Relaxed structures: Ti5Al2C2N

In Ti5Al2C2N, every Ti atom was replaced by Zr, Nb or Mo. Each began in the structure of Ti5Al2C2N, and the atoms and the lattice relaxed within its symmetry.

Ti5Al2C2N (R-3m), relaxed in PBEsol (VASP):
{"group": "R-3m", "cell": {"a": 3.026, "c": 47.829}, "sites": [["Al", "6c", 0, 0, 0.0967], ["C", "6c", 0, 0, 0.3601], ["N", "3b", 0, 0, 0.5], ["Ti", "3a", 0, 0, 0], ["Ti", "6c", 0, 0, 0.19], ["Ti", "6c", 0, 0, 0.284]]}

Zr5Al2C2N (R-3m), relaxed in PBEsol (VASP):
{"group": "R-3m", "cell": {"a": 3.286, "c": 50.853}, "sites": [["Al", "6c", 0, 0, 0.0972], ["C", "6c", 0, 0, 0.3609], ["N", "3b", 0, 0, 0.5], ["Zr", "3a", 0, 0, 0], ["Zr", "6c", 0, 0, 0.1907], ["Zr", "6c", 0, 0, 0.2825]]}

Nb5Al2C2N (R-3m), relaxed in PBEsol (VASP):
{"group": "R-3m", "cell": {"a": 3.072, "c": 49.46}, "sites": [["Al", "6c", 0, 0, 0.0968], ["C", "6c", 0, 0, 0.36], ["N", "3b", 0, 0, 0.5], ["Nb", "3a", 0, 0, 0], ["Nb", "6c", 0, 0, 0.1917], ["Nb", "6c", 0, 0, 0.2817]]}

Mo5Al2C2N (R-3m), relaxed in PBEsol (VASP):
{"group": "R-3m", "cell": {"a": 2.995, "c": 48.268}, "sites": [["Al", "6c", 0, 0, 0.0968], ["C", "6c", 0, 0, 0.3604], ["Mo", "3a", 0, 0, 0], ["Mo", "6c", 0, 0, 0.1918], ["Mo", "6c", 0, 0, 0.2826], ["N", "3b", 0, 0, 0.5]]}

Mo5Al2C2N (R-3m), held on the lattice of Ti5Al2C2N, relaxed in r2SCAN (VASP):
{"group": "R-3m", "cell": {"a": 3.043, "c": 48.181}, "sites": [["Al", "6c", 0, 0, 0.0968], ["C", "6c", 0, 0, 0.3605], ["Mo", "3a", 0, 0, 0], ["Mo", "6c", 0, 0, 0.1918], ["Mo", "6c", 0, 0, 0.2827], ["N", "3b", 0, 0, 0.5]]}

Mo5Al2C2N (R-3m), held on the lattice of Ti5Al2C2N, relaxed in PBEsol (VASP):
{"group": "R-3m", "cell": {"a": 3.026, "c": 47.829}, "sites": [["Al", "6c", 0, 0, 0.0971], ["C", "6c", 0, 0, 0.3605], ["Mo", "3a", 0, 0, 0], ["Mo", "6c", 0, 0, 0.1908], ["Mo", "6c", 0, 0, 0.2827], ["N", "3b", 0, 0, 0.5]]}
